Relaxed point defects in YLaNi4 (P4/nmm)

Each is one defect in a periodic cell, named by the atoms that it adds and removes. Nearby atoms may have rearranged, and its site needn't be the most stable one. Unless it was free, the lattice is the bulk crystal's, which may come from another functional.

One interstitial H atom (HLa4Ni16Y4), relaxed in r2SCAN with the lattice free:
25
Lattice="-3.9675 -3.9675 0.0002 -7.935 0 0.0005 19.8365 0.0002 -13.592" pbc="T T T"
Y 14.839 -0.998 -12.558
Y 10.872 -0.998 -12.351
Ni 8.888 -2.982 -11.732
Ni 12.855 -2.982 -11.733
Ni 10.872 -3.141 -10.437
Ni 6.904 -2.823 -10.437
Ni 8.729 -0.998 -10.437
Ni 13.014 -0.998 -10.437
Ni 4.921 -2.982 -9.036
Ni 8.888 -2.982 -9.036
La 10.872 -0.998 -8.456
La 6.904 -0.998 -8.111
H 2.937 -0.998 -6.007
La -3.014 -2.982 -5.322
La 0.953 -2.982 -5.323
Ni -1.03 -0.998 -4.692
Ni 2.937 -0.998 -4.469
Ni -4.998 -3.052 -3.151
Ni -1.03 -2.912 -3.151
Ni -2.944 -0.998 -3.151
Ni 0.884 -0.998 -3.152
Ni -4.998 -0.998 -1.926
Ni -1.03 -0.998 -1.703
Y -6.981 -2.982 -1.149
Y -3.014 -2.982 -1.149
